Relaxed structures: Ag(001) on MoN(10−10) (δ-MoN structure)

The metal film is strained to fit the substrate, and the learned potential PET-MAD placed it. DFT then relaxed the substrate's upper half and the film's two nearest planes, with the rest of the film rigid.

The strained film alone (68 Ag atoms), relaxed in r2SCAN+rVV10:
68
Lattice="0 11.2597 0 -11.4469 0 0 0 0 28.279" pbc="T T F"
Ag -7.616 0.242 16.328
Ag -4.925 0.905 16.332
Ag -2.229 1.567 16.331
Ag -10.979 2.233 16.332
Ag -8.28 2.896 16.337
Ag -5.594 3.554 16.331
Ag -0.208 4.882 16.331
Ag -8.97 5.54 16.337
Ag -6.271 6.204 16.332
Ag -3.577 6.869 16.332
Ag -0.881 7.531 16.332
Ag -9.637 8.194 16.327
Ag -6.943 8.849 16.327
Ag -4.246 9.513 16.333
Ag -1.561 10.183 16.335
Ag -10.311 10.846 16.329
Ag -2.901 4.218 16.351
Ag -0.544 0.577 18.462
Ag -9.297 1.238 18.462
Ag -6.601 1.897 18.463
Ag -3.909 2.563 18.466
Ag -1.216 3.224 18.467
Ag -9.973 3.889 18.467
Ag -7.278 4.546 18.466
Ag -4.588 5.211 18.467
Ag -1.896 5.873 18.466
Ag -10.651 6.538 18.462
Ag -7.956 7.196 18.461
Ag -5.262 7.857 18.462
Ag -2.568 8.522 18.466
Ag -11.321 9.187 18.46
Ag -8.626 9.847 18.466
Ag -5.932 10.507 18.46
Ag -3.238 11.174 18.465
Ag -7.617 0.243 20.641
Ag -4.924 0.906 20.641
Ag -2.23 1.568 20.641
Ag -10.984 2.23 20.641
Ag -8.29 2.893 20.641
Ag -5.597 3.555 20.641
Ag -2.904 4.217 20.641
Ag -0.21 4.88 20.641
Ag -8.964 5.542 20.641
Ag -6.27 6.204 20.641
Ag -3.577 6.867 20.641
Ag -0.884 7.529 20.641
Ag -9.637 8.191 20.641
Ag -6.944 8.854 20.641
Ag -4.25 9.516 20.641
Ag -1.557 10.178 20.641
Ag -10.31 10.841 20.641
Ag -0.547 0.575 22.679
Ag -9.3 1.237 22.679
Ag -6.607 1.899 22.679
Ag -3.914 2.562 22.679
Ag -1.22 3.224 22.679
Ag -9.974 3.886 22.679
Ag -7.28 4.549 22.679
Ag -4.587 5.211 22.679
Ag -1.893 5.873 22.679
Ag -10.647 6.536 22.679
Ag -7.954 7.198 22.679
Ag -5.26 7.86 22.679
Ag -2.567 8.523 22.679
Ag -11.32 9.185 22.679
Ag -8.627 9.847 22.679
Ag -5.934 10.51 22.679
Ag -3.24 11.172 22.679

The substrate's slab alone (64 Mo and 64 N atoms), relaxed in r2SCAN+rVV10:
128
Lattice="0 11.2597 0 -11.4469 0 0 0 0 28.279" pbc="T T F"
N -7.148 4.196 5.5
N -1.424 4.196 5.5
N -7.148 9.825 5.5
N -1.424 9.825 5.5
N -7.145 1.383 5.603
N -1.422 1.383 5.603
N -10.011 4.186 5.59
N -4.287 4.186 5.59
N -7.145 7.013 5.603
N -1.422 7.013 5.603
N -10.011 9.815 5.59
N -4.287 9.815 5.59
Mo -8.536 2.825 6.243
Mo -2.812 2.825 6.243
Mo -8.539 5.578 6.24
Mo -5.752 5.572 6.238
Mo -2.816 5.578 6.24
Mo -0.028 5.572 6.238
Mo -8.536 8.455 6.243
Mo -2.812 8.455 6.243
Mo -8.539 11.207 6.24
Mo -5.752 11.202 6.238
Mo -2.816 11.207 6.24
Mo -0.028 11.202 6.238
Mo -5.762 2.823 6.262
Mo -0.038 2.823 6.262
Mo -5.762 8.453 6.262
Mo -0.038 8.453 6.262
N -10.011 1.391 6.772
N -4.288 1.391 6.772
N -10.011 7.021 6.772
N -4.288 7.021 6.772
N -8.572 4.162 7.829
N -5.728 4.248 7.83
N -2.849 4.162 7.829
N -0.004 4.248 7.83
N -8.572 9.791 7.829
N -2.849 9.791 7.829
N -5.728 9.878 7.83
N -0.004 9.878 7.83
Mo -9.959 0.009 8.526
Mo -4.236 0.009 8.526
Mo -10.057 2.783 8.55
Mo -4.334 2.783 8.55
Mo -9.959 5.638 8.526
Mo -4.236 5.638 8.526
Mo -10.057 8.412 8.55
Mo -4.334 8.412 8.55
Mo -7.216 0.021 8.553
Mo -1.493 0.021 8.553
Mo -7.099 2.792 8.59
Mo -1.375 2.792 8.59
Mo -7.216 5.651 8.553
Mo -1.493 5.651 8.553
Mo -7.099 8.422 8.59
Mo -1.375 8.422 8.59
N -5.723 1.276 9.42
N 0 1.276 9.42
N -8.585 1.454 9.421
N -2.862 1.454 9.421
N -5.723 6.906 9.42
N 0 6.906 9.42
N -8.585 7.084 9.421
N -2.862 7.084 9.421
N -10.008 4.231 10.23
N -4.285 4.231 10.23
N -10.008 9.861 10.23
N -4.285 9.861 10.23
N -7.155 4.237 10.268
N -1.431 4.237 10.268
N -7.155 9.867 10.268
N -1.431 9.867 10.268
Mo -11.428 2.804 11.069
Mo -8.597 2.833 11.129
Mo -5.704 2.804 11.069
Mo -2.873 2.833 11.129
Mo -11.434 5.572 11.132
Mo -5.71 5.572 11.132
Mo -11.428 8.433 11.069
Mo -5.704 8.433 11.069
Mo -8.597 8.463 11.129
Mo -2.873 8.463 11.129
Mo -11.434 11.202 11.132
Mo -5.71 11.202 11.132
Mo -8.597 5.601 11.152
Mo -2.874 5.601 11.152
Mo -8.597 11.231 11.152
Mo -2.874 11.231 11.152
N -10.024 1.406 11.848
N -7.146 1.405 11.835
N -4.3 1.406 11.848
N -1.423 1.405 11.835
N -10.024 7.036 11.848
N -7.146 7.035 11.835
N -4.3 7.036 11.848
N -1.423 7.035 11.835
N -8.584 4.235 12.915
N -2.86 4.235 12.915
N -8.584 9.865 12.915
N -2.86 9.865 12.915
Mo -10.058 0.042 13.436
Mo -7.11 0.047 13.433
Mo -4.334 0.042 13.436
Mo -1.387 0.047 13.433
Mo -10.052 2.795 13.421
Mo -7.115 2.791 13.407
Mo -4.328 2.795 13.421
Mo -1.392 2.791 13.407
Mo -10.058 5.671 13.436
Mo -7.11 5.677 13.433
Mo -4.334 5.671 13.436
Mo -1.387 5.677 13.433
Mo -10.052 8.425 13.421
Mo -7.115 8.421 13.407
Mo -4.328 8.425 13.421
Mo -1.392 8.421 13.407
N -8.581 1.447 14.082
N -2.857 1.447 14.082
N -11.446 4.228 14.06
N -5.722 4.228 14.06
N -8.581 7.077 14.082
N -2.857 7.077 14.082
N -11.446 9.858 14.06
N -5.722 9.858 14.06
N -5.724 1.419 14.174
N -0.001 1.419 14.174
N -5.724 7.049 14.174
N -0.001 7.049 14.174

The strained film alone (68 Ag atoms), relaxed in r2SCAN+rVV10:
68
Lattice="0 11.2597 0 -11.4469 0 0 0 0 28.279" pbc="T T F"
Ag -7.778 0.246 16.046
Ag -5.085 0.908 16.046
Ag -2.391 1.57 16.046
Ag -11.145 2.232 16.046
Ag -8.451 2.895 16.046
Ag -5.758 3.557 16.046
Ag -3.065 4.22 16.046
Ag -0.371 4.882 16.046
Ag -9.125 5.544 16.046
Ag -6.431 6.206 16.046
Ag -3.738 6.869 16.046
Ag -1.045 7.531 16.046
Ag -9.798 8.193 16.046
Ag -7.105 8.856 16.046
Ag -4.411 9.518 16.046
Ag -1.718 10.181 16.046
Ag -10.471 10.843 16.046
Ag -0.707 0.576 18.207
Ag -9.46 1.239 18.207
Ag -6.767 1.901 18.207
Ag -4.073 2.563 18.207
Ag -1.38 3.226 18.207
Ag -10.133 3.888 18.207
Ag -7.44 4.55 18.207
Ag -4.747 5.213 18.207
Ag -2.053 5.875 18.207
Ag -10.807 6.537 18.207
Ag -8.113 7.2 18.207
Ag -5.42 7.862 18.207
Ag -2.727 8.524 18.207
Ag -0.033 9.187 18.207
Ag -8.787 9.849 18.207
Ag -6.093 10.511 18.207
Ag -3.4 11.174 18.207
Ag -7.775 0.245 20.405
Ag -5.082 0.907 20.405
Ag -2.388 1.569 20.405
Ag -11.142 2.232 20.405
Ag -8.448 2.894 20.405
Ag -5.755 3.556 20.405
Ag -3.061 4.219 20.405
Ag -0.368 4.881 20.405
Ag -9.121 5.543 20.405
Ag -6.428 6.206 20.405
Ag -3.735 6.868 20.405
Ag -1.041 7.53 20.405
Ag -9.795 8.193 20.405
Ag -7.101 8.855 20.405
Ag -4.408 9.517 20.405
Ag -1.715 10.18 20.405
Ag -10.468 10.842 20.405
Ag -0.705 0.576 22.443
Ag -9.458 1.238 22.443
Ag -6.765 1.901 22.443
Ag -4.071 2.563 22.443
Ag -1.378 3.225 22.443
Ag -10.132 3.888 22.443
Ag -7.438 4.55 22.443
Ag -4.745 5.212 22.443
Ag -2.051 5.875 22.443
Ag -10.805 6.537 22.443
Ag -8.111 7.199 22.443
Ag -5.418 7.862 22.443
Ag -2.725 8.524 22.443
Ag -0.031 9.186 22.443
Ag -8.785 9.849 22.443
Ag -6.091 10.511 22.443
Ag -3.398 11.173 22.443
